Relaxed point defects in MnFe5 (Amm2)

Each is one defect in a periodic cell, named by the atoms that it adds and removes. Nearby atoms may have rearranged, and its site needn't be the most stable one. Unless it was free, the lattice is the bulk crystal's, which may come from another functional.

One interstitial H atom (Fe30HMn6, net moment 100.5 μB), relaxed in r2SCAN with the lattice free:
37
Lattice="8.2121 -0.0024 -0.0041 -20.527 1.858 -7.3316 20.5282 7.5096 -0.7013" pbc="T T T"
Mn -4.086 7.175 -7.669
Mn -0.001 7.18 -7.676
Mn -8.253 4.652 -7.491
Mn -4.087 4.669 -7.436
Mn -16.41 2.163 -7.197
Mn -12.307 2.168 -7.204
Fe 6.171 8.848 -6.594
Fe 10.276 8.853 -6.594
Fe 2.095 6.413 -6.359
Fe -2.044 6.35 -6.348
H 1.034 5.115 -6.21
Fe -6.117 3.801 -6.129
Fe -2.041 3.839 -6.119
Fe 8.217 8.23 -5.348
Fe 12.327 8.231 -5.35
Fe -0.031 5.743 -5.071
Fe 4.111 5.73 -5.113
Fe -4.098 3.223 -4.882
Fe 0.007 3.207 -4.869
Fe 10.273 7.493 -4.113
Fe 14.372 7.49 -4.111
Fe 2.066 4.984 -3.86
Fe 6.159 4.986 -3.877
Fe -2.044 2.484 -3.651
Fe 2.062 2.478 -3.652
Fe 12.326 6.752 -2.887
Fe 16.425 6.751 -2.885
Fe 4.111 4.247 -2.652
Fe 8.214 4.245 -2.648
Fe 0.01 1.744 -2.421
Fe 4.112 1.74 -2.436
Fe 18.481 6.136 -1.653
Fe 14.377 6.134 -1.638
Fe 6.168 3.628 -1.417
Fe 10.261 3.634 -1.422
Fe 2.066 1.131 -1.173
Fe 6.166 1.126 -1.187

One interstitial C atom (CFe60Mn12, net moment 210.8 μB), relaxed in r2SCAN with the lattice free:
73
Lattice="-8.6014 0 -0.0147 -12.9021 -7.4197 -0.022 0.024 0 14.2848" pbc="T T T"
Mn -12.907 -4.948 0.049
Mn -12.892 -2.476 0.032
Mn -4.291 -0.002 0.047
Mn -8.606 -4.949 0.056
Mn -8.59 -2.476 0.067
Mn -8.59 -0.002 0.067
Fe -15.059 -4.952 1.414
Fe -10.758 -4.945 1.421
Fe -10.749 -2.474 1.421
Fe -6.439 -2.476 1.431
Fe -6.439 -0.002 1.431
Fe -2.147 -0.004 1.436
Fe -17.204 -6.189 2.475
Fe -12.902 -6.183 2.484
Fe -12.903 -3.709 2.482
Fe -8.602 -3.714 2.491
Fe -8.595 -1.239 2.497
Fe -4.295 -1.239 2.502
Fe -15.052 -6.188 3.774
Fe -10.752 -6.185 3.776
Fe -10.752 -3.71 3.782
Fe -6.452 -3.712 3.783
Fe -6.448 -1.239 3.783
Fe -2.153 -1.239 3.801
Fe -12.899 -4.948 4.825
Fe -8.599 -4.949 4.833
Fe -8.611 -2.476 4.834
Fe -4.299 -2.474 4.849
Fe -4.299 -0.003 4.849
Fe -0.009 -0.001 4.849
Fe -15.05 -4.954 6.121
Fe -10.749 -4.943 6.128
Fe -10.757 -2.475 6.147
Fe -6.461 -2.474 6.12
Fe -6.461 -0.003 6.12
Fe -2.156 -0.003 6.162
Mn -17.202 -6.178 7.179
Mn -12.899 -6.189 7.182
Mn -12.901 -3.719 7.187
Mn -8.598 -3.708 7.189
Mn -8.62 -1.239 7.181
Mn -4.309 -1.239 7.215
Fe -19.353 -6.198 8.537
Fe -15.045 -6.16 8.562
Fe -10.744 -3.737 8.57
Fe -6.451 -3.7 8.559
Fe -6.476 -1.239 8.558
Fe -2.141 -1.239 8.628
Fe -17.301 -7.307 9.592
Fe -12.894 -5.033 9.63
Fe -8.593 -4.865 9.637
Fe -13 -2.59 9.599
Fe -8.573 -2.442 9.613
Fe -8.573 -0.035 9.613
C -3.216 -1.239 10.274
Fe -10.735 -5.027 10.909
Fe -15.036 -4.87 10.901
Fe -6.462 -2.443 10.934
Fe -6.462 -0.034 10.934
Fe -14.938 -7.314 10.955
Fe -10.637 -2.583 10.962
Fe -17.196 -6.155 11.956
Fe -12.87 -6.198 11.978
Fe -12.895 -3.742 11.964
Fe -8.57 -3.699 11.986
Fe -8.56 -1.239 11.989
Fe -4.276 -1.239 11.958
Fe -19.328 -6.186 13.263
Fe -15.034 -6.179 13.27
Fe -15.027 -3.711 13.27
Fe -10.733 -3.718 13.277
Fe -10.715 -1.239 13.298
Fe -6.405 -1.239 13.295

One interstitial He atom (Fe60HeMn12, net moment 204.6 μB), relaxed in r2SCAN with the lattice free:
73
Lattice="-8.2461 -0.0059 -0.0038 12.3631 -7.5351 0.7027 0.0062 -1.2092 14.4819" pbc="T T T"
Mn -4.127 -2.216 0.39
Mn 0.004 -2.212 0.391
Mn -0.001 -4.725 0.622
Mn 4.121 -4.724 0.621
Mn 4.119 -7.24 0.859
Mn 8.243 -7.236 0.857
Fe -6.181 -0.524 1.462
Fe -2.06 -0.514 1.479
Fe -2.062 -3.032 1.696
Fe 2.06 -3.033 1.699
Fe 2.059 -5.543 1.937
Fe 6.182 -5.549 1.917
Fe -4.122 -1.134 2.711
Fe 0.003 -1.131 2.715
Fe 0.006 -3.643 2.938
Fe 4.112 -3.644 2.933
Fe 4.118 -6.16 3.178
Fe 8.247 -6.155 3.179
Fe -2.06 -1.865 3.936
Fe 2.06 -1.872 3.929
Fe 6.182 -4.404 4.119
Fe 2.057 -4.394 4.168
Fe 6.182 -6.91 4.387
Fe 10.307 -6.886 4.417
Fe -4.141 -2.605 5.138
Fe 0.011 -2.609 5.159
Fe -0.012 -5.132 5.405
Fe 4.124 -5.124 5.397
Fe 4.123 -7.633 5.645
Fe 8.246 -7.627 5.64
Fe -2.101 -3.232 6.224
Fe -6.172 -0.735 6.181
Fe -2.052 -0.72 6.204
Fe 2.082 -3.215 6.375
Fe 6.167 -5.833 6.584
Fe 2.064 -5.754 6.674
Mn -4.116 -1.565 7.498
Mn 0.029 -1.537 7.502
Mn 0.196 -4.09 7.726
Mn 4.039 -4.079 7.735
Mn 4.146 -6.574 7.987
Mn 8.213 -6.58 7.978
He -1.704 -3.686 7.997
Fe 2.07 -2.401 8.831
Fe -2.084 -2.163 8.978
Fe 2.08 -4.914 9.116
Fe 6.139 -5.058 9.173
Fe 6.18 -7.473 9.295
Fe 10.304 -7.355 9.295
Fe -4.123 -3.025 10.085
Fe 0.034 -3.012 10.113
Fe 0.011 -5.528 10.329
Fe 4.106 -5.543 10.346
Fe 4.109 -8.058 10.559
Fe 8.257 -8.048 10.556
Fe -6.176 -1.258 11.087
Fe -2.056 -1.213 11.153
Fe -2.051 -3.751 11.321
Fe 2.071 -3.752 11.337
Fe 2.06 -6.26 11.569
Fe 6.185 -6.286 11.552
Fe -4.125 -1.99 12.316
Fe 0.014 -1.987 12.325
Fe 0.002 -4.501 12.552
Fe 4.134 -4.496 12.556
Fe 4.123 -7.012 12.785
Fe 8.247 -7.007 12.786
Fe -2.056 -2.605 13.571
Fe 2.07 -2.598 13.565
Fe 2.067 -5.11 13.796
Fe 6.19 -5.116 13.791
Fe 6.186 -7.631 14.024
Fe 10.311 -7.616 14.046

One interstitial B atom (BFe60Mn12, net moment 210.5 μB), relaxed in r2SCAN with the lattice free:
73
Lattice="-8.6076 0 0.0146 -12.9115 -7.4289 0.0219 -0.0239 0 14.2758" pbc="T T T"
Mn -12.912 -4.957 0.11
Mn -8.609 -4.954 0.102
Mn -8.624 -2.479 0.09
Mn -4.313 -2.48 0.106
Mn -4.313 -0.002 0.106
Mn -0.017 -0.003 0.076
Fe -15.06 -4.96 1.481
Fe -10.757 -4.95 1.474
Fe -10.767 -2.476 1.475
Fe -6.471 -2.481 1.471
Fe -6.471 -0.001 1.471
Fe -2.16 -0.006 1.461
Fe -12.912 -6.197 2.546
Fe -12.914 -3.72 2.543
Fe -8.608 -3.714 2.539
Fe -8.622 -1.241 2.544
Fe -4.315 -1.241 2.533
Fe -17.218 -6.191 2.551
Fe -19.367 -6.194 3.845
Fe -15.064 -6.196 3.841
Fe -15.063 -3.717 3.837
Fe -10.76 -3.714 3.834
Fe -10.763 -1.241 3.837
Fe -6.469 -1.241 3.823
Fe -17.214 -7.427 4.886
Fe -17.211 -4.951 4.891
Fe -12.907 -4.96 4.884
Fe -12.91 -2.484 4.879
Fe -8.616 -2.473 4.894
Fe -8.616 -0.009 4.894
Fe -15.055 -4.959 6.187
Fe -10.751 -4.952 6.179
Fe -10.76 -2.475 6.195
Fe -6.46 -2.481 6.157
Fe -6.46 -0.001 6.157
Fe -2.152 -0.007 6.18
Mn -17.194 -6.203 7.248
Mn -12.911 -6.18 7.24
Mn -12.89 -3.707 7.241
Mn -8.607 -3.73 7.232
Mn -4.329 -1.241 7.184
Mn -8.631 -1.241 7.306
Fe -19.354 -6.193 8.602
Fe -15.05 -3.718 8.595
Fe -10.748 -3.725 8.646
Fe -6.436 -1.241 8.591
Fe -2.235 -1.241 8.604
Fe -15.052 -6.186 8.653
Fe -8.486 -2.656 9.65
Fe -4.349 -2.429 9.638
Fe -4.349 -0.053 9.638
Fe -12.79 -7.254 9.657
Fe -17.212 -5.086 9.695
Fe -12.908 -4.825 9.687
B -9.701 -1.241 10.274
Fe -15.214 -7.291 11.022
Fe -10.778 -5.063 10.954
Fe -15.082 -4.847 10.961
Fe -10.91 -2.62 11.015
Fe -6.443 -2.437 10.97
Fe -6.443 -0.045 10.97
Fe -17.257 -6.195 12.046
Fe -12.935 -6.181 12.006
Fe -12.954 -3.716 12.039
Fe -8.631 -3.73 11.998
Fe -8.604 -1.241 12.004
Fe -4.36 -1.241 12.023
Fe -19.406 -6.201 13.339
Fe -15.087 -6.179 13.337
Fe -10.783 -3.732 13.329
Fe -6.495 -3.709 13.317
Fe -6.497 -1.241 13.346
Fe -2.183 -1.241 13.296

One interstitial N atom (Fe60Mn12N, net moment 211.5 μB), relaxed in r2SCAN with the lattice free:
73
Lattice="-8.6115 0 0.0097 -12.9173 -7.4165 0.0145 -0.0159 0 14.284" pbc="T T T"
Mn -17.222 -4.945 0.107
Mn -12.916 -4.948 0.103
Mn -12.92 -2.475 0.105
Mn -8.612 -2.475 0.1
Mn -8.611 -0.004 0.097
Mn -4.305 -0.001 0.094
Fe -15.069 -4.948 1.477
Fe -10.764 -4.946 1.474
Fe -10.764 -2.475 1.475
Fe -6.457 -2.475 1.468
Fe -6.458 -0.001 1.467
Fe -2.153 -0.003 1.464
Fe -17.228 -6.184 2.545
Fe -12.922 -6.182 2.54
Fe -12.909 -3.711 2.537
Fe -8.612 -3.711 2.538
Fe -8.612 -1.239 2.538
Fe -4.297 -1.238 2.527
Fe -15.075 -6.195 3.828
Fe -10.769 -6.171 3.823
Fe -15.061 -3.715 3.82
Fe -10.763 -3.703 3.839
Fe -10.763 -1.246 3.839
Fe -6.45 -1.235 3.81
Fe -17.228 -7.412 4.882
Fe -12.922 -4.954 4.877
Fe -17.226 -4.946 4.892
Fe -12.9 -2.475 4.882
Fe -8.598 -2.475 4.861
Fe -8.614 -0.004 4.882
Fe -15.08 -7.402 6.171
Fe -10.774 -4.964 6.166
Fe -15.067 -4.944 6.174
Fe -10.748 -2.475 6.238
Fe -6.458 -2.475 6.165
Fe -6.456 -0.005 6.164
Mn -12.918 -6.164 7.25
Mn -8.538 -3.755 7.221
Mn -12.942 -3.706 7.219
Mn -8.538 -1.194 7.221
Mn -4.33 -1.243 7.21
Mn -17.223 -6.201 7.255
N -9.704 -2.475 7.957
Fe -19.374 -6.241 8.622
Fe -15.068 -6.125 8.617
Fe -10.865 -3.819 8.648
Fe -6.452 -3.694 8.612
Fe -6.452 -1.256 8.612
Fe -2.253 -1.13 8.638
Fe -8.656 -2.475 9.65
Fe -12.896 -7.371 9.695
Fe -17.202 -4.995 9.7
Fe -12.937 -4.914 9.676
Fe -4.328 -2.475 9.664
Fe -4.325 -0.036 9.666
Fe -19.378 -7.413 10.99
Fe -15.073 -4.953 10.985
Fe -10.771 -4.948 10.967
Fe -10.805 -2.475 11.003
Fe -6.497 -2.475 10.957
Fe -2.16 -0.002 10.957
Fe -17.228 -6.178 12.034
Fe -12.922 -6.188 12.029
Fe -12.945 -3.712 12.037
Fe -8.632 -3.706 12.014
Fe -8.632 -1.244 12.014
Fe -4.334 -1.238 12.028
Fe -19.385 -6.182 13.333
Fe -15.079 -6.183 13.328
Fe -10.782 -3.71 13.322
Fe -6.482 -3.711 13.317
Fe -10.782 -1.239 13.322
Fe -6.482 -1.238 13.317

One interstitial Cl atom (ClFe60Mn12, net moment 212.3 μB), relaxed in r2SCAN with the lattice free:
73
Lattice="-8.656 0 0.0029 -12.984 -7.4941 0.0044 -0.0047 0 14.3053" pbc="T T T"
Mn -12.985 -7.49 0.103
Mn -13.003 -4.997 0.108
Mn -8.675 -5.001 0.107
Mn -12.973 -2.502 0.118
Mn -8.657 -2.508 0.101
Mn -4.317 -0.002 0.115
Fe -19.476 -7.492 1.494
Fe -15.158 -5.002 1.476
Fe -10.83 -4.996 1.475
Fe -10.817 -2.499 1.473
Fe -6.492 -2.506 1.489
Fe -2.161 -0.004 1.47
Fe -17.316 -6.245 2.534
Fe -12.986 -6.249 2.543
Fe -12.988 -3.753 2.533
Fe -8.658 -3.749 2.541
Fe -8.66 -1.252 2.548
Fe -4.332 -1.252 2.538
Fe -15.145 -6.257 3.826
Fe -10.817 -6.236 3.824
Fe -15.145 -3.762 3.825
Fe -10.817 -3.74 3.825
Fe -6.503 -1.252 3.819
Fe -2.173 -1.252 3.819
Fe -17.316 -7.488 4.846
Fe -12.988 -2.51 4.845
Fe -17.294 -4.998 4.868
Fe -12.966 -5 4.867
Fe -8.668 -2.499 4.878
Fe -0.012 -0.005 4.875
Fe -19.493 -7.484 6.146
Fe -6.509 -2.514 6.141
Fe -15.119 -5.009 6.171
Fe -10.791 -4.988 6.17
Fe -10.826 -2.502 6.165
Fe -2.171 -0.002 6.163
Mn -4.423 -1.252 7.126
Mn -17.274 -6.27 7.221
Mn -12.969 -6.222 7.221
Mn -8.641 -3.775 7.22
Mn -12.946 -3.727 7.22
Mn -8.668 -1.252 7.256
Fe -2.374 -1.252 8.459
Fe -19.43 -6.261 8.576
Fe -15.134 -6.176 8.618
Fe -10.806 -3.822 8.617
Fe -15.102 -3.737 8.575
Fe -6.481 -1.252 8.61
Fe -4.396 -2.425 9.625
Fe -4.396 -0.079 9.625
Fe -12.736 -7.138 9.664
Fe -17.28 -5.209 9.695
Fe -12.952 -4.789 9.694
Fe -8.408 -2.86 9.663
Cl -9.741 -1.252 10.236
Fe -10.835 -5.171 10.962
Fe -15.163 -4.826 10.963
Fe -6.414 -2.439 11.013
Fe -6.414 -0.065 11.013
Fe -15.382 -7.204 11.052
Fe -11.054 -2.794 11.051
Fe -12.991 -6.185 12.046
Fe -8.663 -3.813 12.045
Fe -17.351 -6.259 12.059
Fe -13.023 -3.739 12.057
Fe -8.493 -1.252 12.124
Fe -4.344 -1.252 12.064
Fe -19.506 -6.268 13.355
Fe -15.16 -6.219 13.364
Fe -10.832 -3.779 13.363
Fe -6.522 -3.73 13.351
Fe -10.817 -1.252 13.374
Fe -6.46 -1.252 13.43

One interstitial Ni atom (Fe60Mn12Ni, net moment 197.3 μB), relaxed in r2SCAN with the lattice free:
73
Lattice="-8.2778 -0.0466 -0.006 12.3735 -7.4524 0.6666 0.0097 -1.1496 14.524" pbc="T T T"
Mn -4.151 -2.198 0.398
Mn -0.006 -2.184 0.407
Mn -0.025 -4.682 0.608
Mn 4.116 -4.669 0.626
Mn 4.086 -7.188 0.78
Mn 8.243 -7.13 0.921
Fe -6.223 -0.524 1.469
Fe -2.044 -0.504 1.496
Fe -2.081 -3.004 1.71
Fe 2.058 -2.991 1.7
Fe 2.025 -5.497 1.912
Fe 6.201 -5.457 1.941
Fe -4.12 -1.109 2.72
Fe 0.019 -1.13 2.737
Fe -0.018 -3.612 2.944
Fe 4.129 -3.598 2.941
Fe 4.112 -6.152 3.065
Fe 8.26 -6.056 3.209
Fe 2.106 -1.807 3.933
Fe -2.038 -1.833 3.972
Fe 2.032 -4.316 4.154
Fe 6.186 -4.308 4.22
Fe 6.171 -6.825 4.378
Fe 10.32 -6.797 4.395
Fe -4.122 -2.548 5.086
Fe 4.029 -5.227 5.164
Fe 0.137 -2.549 5.176
Fe 0.014 -5.068 5.422
Fe 4.126 -7.587 5.648
Fe 8.244 -7.52 5.647
Fe -6.177 -0.745 6.24
Fe -2.066 -0.624 6.243
Fe -1.812 -3.018 6.346
Fe 2.164 -3.203 6.509
Fe 6.289 -5.765 6.589
Fe 2.044 -5.685 6.667
Mn 4.648 -4.063 6.916
Mn 0.01 -1.464 7.528
Mn -4.153 -1.625 7.554
Mn -0.017 -4.011 7.761
Mn 8.25 -6.524 8.023
Mn 4.119 -6.41 8.007
Fe 3.615 -3.926 8.681
Fe -2.043 -2.353 8.856
Fe 1.982 -2.25 8.963
Fe 6.097 -4.799 9.054
Fe 1.784 -5.019 9.181
Fe 10.33 -7.388 9.32
Fe 6.155 -7.292 9.317
Fe -0.043 -2.985 10.124
Fe -0.176 -5.491 10.374
Ni -4.013 -2.782 10.375
Fe 4.079 -5.491 10.457
Fe 4.112 -7.985 10.57
Fe 8.234 -7.911 10.579
Fe -6.203 -1.205 11.183
Fe -2.042 -1.179 11.165
Fe 2.101 -3.675 11.309
Fe -2.068 -3.71 11.393
Fe 1.994 -6.2 11.572
Fe 6.154 -6.185 11.62
Fe 0 -1.92 12.347
Fe -4.128 -1.868 12.489
Fe -0.004 -4.411 12.595
Fe 4.119 -4.373 12.625
Fe 4.09 -6.902 12.823
Fe 8.231 -6.856 12.815
Fe -2.052 -2.526 13.63
Fe 2.058 -2.521 13.601
Fe 2.06 -5.015 13.827
Fe 6.192 -4.985 13.845
Fe 6.191 -7.5 14.081
Fe 10.286 -7.471 14.062

One interstitial F atom (FFe60Mn12, net moment 204.3 μB), relaxed in r2SCAN with the lattice free:
73
Lattice="-8.5959 0 0.0005 -12.8939 -7.4715 0.0007 -0.0008 0 14.3184" pbc="T T T"
Mn -17.166 -5.029 0.093
Mn -12.907 -4.948 0.078
Mn -8.609 -2.53 0.078
Mn -4.272 -2.448 0.092
Mn -4.324 -0.003 0.08
F -2.178 -0.003 0.122
Mn -0.063 -0.003 0.135
Fe -10.746 -5.005 1.448
Fe -6.448 -2.472 1.448
Fe -6.475 -0.003 1.454
Fe -15.027 -4.895 1.593
Fe -10.729 -2.583 1.593
Fe -2.172 -0.003 2.178
Fe -17.261 -6.192 2.501
Fe -12.864 -6.183 2.501
Fe -8.581 -3.763 2.545
Fe -12.879 -3.715 2.545
Fe -8.566 -1.295 2.501
Fe -4.367 -1.286 2.5
Fe -19.345 -6.283 3.813
Fe -10.732 -3.888 3.842
Fe -6.434 -3.59 3.842
Fe -6.452 -1.195 3.813
Fe -15.052 -6.02 4.011
Fe -10.754 -1.457 4.01
Fe -4.244 -0.003 4.755
Fe -0.082 -0.003 4.768
Fe -12.86 -4.977 4.895
Fe -8.615 -4.963 4.895
Fe -12.913 -2.515 4.895
Fe -8.562 -2.5 4.895
Fe -6.456 -0.003 6.137
Fe -10.739 -4.995 6.19
Fe -15.033 -4.932 6.23
Fe -10.735 -2.546 6.23
Fe -6.441 -2.482 6.19
Fe -2.162 -0.003 6.172
Mn -17.19 -6.232 7.214
Mn -12.901 -6.233 7.22
Mn -8.603 -1.244 7.219
Mn -4.296 -1.246 7.214
Mn -12.88 -3.74 7.263
Mn -8.582 -3.737 7.263
Fe -19.346 -6.232 8.585
Fe -15.044 -6.226 8.615
Fe -15.027 -3.733 8.624
Fe -10.729 -3.744 8.623
Fe -10.746 -1.251 8.615
Fe -6.452 -1.246 8.585
Fe -17.205 -4.992 9.667
Fe -12.858 -4.983 9.681
Fe -8.56 -2.495 9.681
Fe -4.311 -2.485 9.666
Fe -8.587 -0.003 9.659
Fe -4.328 -0.003 9.65
Fe -15.031 -4.838 10.907
Fe -10.733 -2.639 10.907
Fe -2.165 -0.003 10.901
Fe -10.741 -5.076 10.981
Fe -6.444 -2.402 10.981
Fe -6.463 -0.003 10.996
Fe -4.355 -1.244 11.95
Fe -17.249 -6.234 11.95
Fe -12.864 -6.23 11.999
Fe -8.584 -3.764 12.043
Fe -12.882 -3.714 12.043
Fe -8.566 -1.248 11.998
Fe -15.052 -6.013 13.03
Fe -10.754 -1.464 13.029
Fe -19.364 -6.261 13.359
Fe -10.733 -3.843 13.354
Fe -6.435 -3.634 13.354
Fe -6.47 -1.216 13.358

One interstitial Zn atom (Fe60Mn12Zn, net moment 195.5 μB), relaxed in r2SCAN with the lattice free:
73
Lattice="-8.2729 -0.0146 0.0346 12.3957 -7.5076 -0.7278 -0.0564 1.1788 14.5484" pbc="T T T"
Mn 8.283 -5.3 -0.353
Mn 4.156 -5.311 -0.331
Mn -0.004 -2.809 -0.086
Mn 4.173 -2.811 -0.084
Mn 0.05 -0.295 0.141
Mn -4.117 -0.304 0.15
Fe 6.237 -6.976 0.744
Fe 10.376 -7.019 0.728
Fe 2.087 -4.492 0.976
Fe 6.219 -4.491 0.973
Fe 2.089 -1.914 1.082
Fe -2.046 -2.019 1.268
Fe 4.191 -6.407 2.005
Fe 8.33 -6.4 1.965
Fe -0.016 -3.918 2.249
Fe 4.163 -3.889 2.272
Fe -4.125 -1.374 2.474
Fe 0.018 -1.377 2.48
Fe 2.115 -5.706 3.154
Fe 6.368 -5.695 3.196
Fe 1.996 -2.951 3.164
Fe -2.017 -3.172 3.525
Fe -2.047 -0.669 3.717
Fe -6.167 -0.627 3.737
Fe 4.474 -5.106 4.366
Fe 8.354 -4.921 4.532
Fe 4.218 -2.372 4.633
Fe 0.034 -2.428 4.772
Fe 0.02 0.034 4.95
Mn 2.581 -4.149 4.955
Fe -4.096 0.101 4.98
Fe 10.305 -6.767 5.488
Fe 6.193 -6.791 5.555
Fe 6.222 -4.263 5.745
Fe -2.077 -1.732 6.014
Fe 2.082 -1.738 5.952
Fe 1.694 -4.256 6.695
Mn 4.034 -5.867 6.855
Mn 8.206 -5.927 6.933
Zn 4.12 -3.373 7.055
Mn -0.293 -3.346 7.21
Mn -4.188 -0.913 7.349
Mn 0.022 -0.88 7.324
Fe 6.141 -5.131 8.174
Fe 2.041 -5.38 8.548
Fe 1.985 -2.655 8.471
Fe -2.208 -2.622 8.485
Fe -2.106 -0.181 8.632
Fe -6.227 -0.103 8.684
Fe 4.107 -4.467 9.44
Fe 8.202 -4.496 9.422
Fe -0.073 -1.996 9.672
Fe 4.066 -1.974 9.684
Fe -4.157 0.477 9.947
Fe -0.045 0.526 9.894
Fe 6.155 -6.269 10.41
Fe 10.292 -6.368 10.595
Fe 2.016 -3.796 10.7
Fe 6.15 -3.773 10.662
Fe -2.122 -1.309 10.922
Fe 2.015 -1.26 10.883
Fe 4.114 -5.548 11.672
Fe 8.203 -5.539 11.657
Fe -0.048 -3.049 11.906
Fe 4.09 -3.042 11.894
Fe -0.047 -0.551 12.127
Fe -4.172 -0.557 12.171
Fe 2.026 -4.948 12.934
Fe 6.159 -4.932 12.9
Fe 2.027 -2.42 13.14
Fe -2.115 -2.461 13.17
Fe -6.239 0.088 13.36
Fe -2.096 0.025 13.465
